Relaxed crystal structures

BaMg3GeN4 (Cm), relaxed in r2SCAN:
{"group": "Cm", "cell": {"a": 11.927, "b": 3.425, "c": 8.448, "beta": 134.58}, "sites": [["Ba", "2a", 0, 0, 0], ["Mg", "2a", 0.1858, 0, 0.5604], ["Mg", "2a", 0.3807, 0, 0.202], ["Mg", "2a", 0.6517, 0, 0.8329], ["Ge", "2a", 0.8116, 0, 0.4483], ["N", "2a", 0.259, 0, 0.8624], ["N", "2a", 0.4059, 0, 0.6244], ["N", "2a", 0.6205, 0, 0.3739], ["N", "2a", 0.7862, 0, 0.2087]]}

RbNaCd3O4 (Cm), relaxed in r2SCAN:
{"group": "Cm", "cell": {"a": 12.974, "b": 3.678, "c": 9.089, "beta": 135.02}, "sites": [["Rb", "2a", 0, 0, 0], ["Na", "2a", 0.186, 0, 0.5529], ["Cd", "2a", 0.3842, 0, 0.2009], ["Cd", "2a", 0.6359, 0, 0.8132], ["Cd", "2a", 0.813, 0, 0.4487], ["O", "2a", 0.2432, 0, 0.8511], ["O", "2a", 0.4084, 0, 0.6403], ["O", "2a", 0.6025, 0, 0.3507], ["O", "2a", 0.773, 0, 0.1717]]}

KLiZn3O4 (Cm), relaxed in r2SCAN:
{"group": "Cm", "cell": {"a": 11.51, "b": 3.314, "c": 8.098, "beta": 134.48}, "sites": [["K", "2a", 0, 0, 0], ["Li", "2a", 0.1867, 0, 0.8123], ["Zn", "2a", 0.3816, 0, 0.5579], ["Zn", "2a", 0.6373, 0, 0.4658], ["Zn", "2a", 0.8071, 0, 0.1595], ["O", "2a", 0.2442, 0, 0.6372], ["O", "2a", 0.411, 0, 0.1818], ["O", "2a", 0.6079, 0, 0.8253], ["O", "2a", 0.7741, 0, 0.3661]]}

SrMg3GeN4 (Cm), relaxed in r2SCAN:
{"group": "Cm", "cell": {"a": 11.793, "b": 3.35, "c": 8.39, "beta": 134.57}, "sites": [["Sr", "2a", 0, 0, 0], ["Mg", "2a", 0.1713, 0, 0.8243], ["Mg", "2a", 0.364, 0, 0.5533], ["Mg", "2a", 0.8119, 0, 0.1887], ["Ge", "2a", 0.6254, 0, 0.433], ["N", "2a", 0.2045, 0, 0.6109], ["N", "2a", 0.4122, 0, 0.1815], ["N", "2a", 0.5885, 0, 0.8568], ["N", "2a", 0.7415, 0, 0.3562]]}

RbLiZn3O4 (Cm), relaxed in r2SCAN:
{"group": "Cm", "cell": {"a": 11.564, "b": 3.375, "c": 8.156, "beta": 134.51}, "sites": [["Rb", "2a", 0, 0, 0], ["Li", "2a", 0.1827, 0, 0.8055], ["Zn", "2a", 0.3828, 0, 0.5565], ["Zn", "2a", 0.6362, 0, 0.4643], ["Zn", "2a", 0.8069, 0, 0.1595], ["O", "2a", 0.238, 0, 0.6252], ["O", "2a", 0.4082, 0, 0.1865], ["O", "2a", 0.6107, 0, 0.8228], ["O", "2a", 0.7806, 0, 0.3738]]}

NaLiZn3O4 (Cm), relaxed in r2SCAN:
{"group": "Cm", "cell": {"a": 11.791, "b": 3.242, "c": 8.135, "beta": 138.89}, "sites": [["Na", "2a", 0, 0, 0], ["Li", "2a", 0.2133, 0, 0.7793], ["Zn", "2a", 0.3662, 0, 0.4866], ["Zn", "2a", 0.639, 0, 0.4709], ["Zn", "2a", 0.7849, 0, 0.0833], ["O", "2a", 0.2857, 0, 0.6322], ["O", "2a", 0.4091, 0, 0.1369], ["O", "2a", 0.6086, 0, 0.7061], ["O", "2a", 0.7366, 0, 0.2608]]}
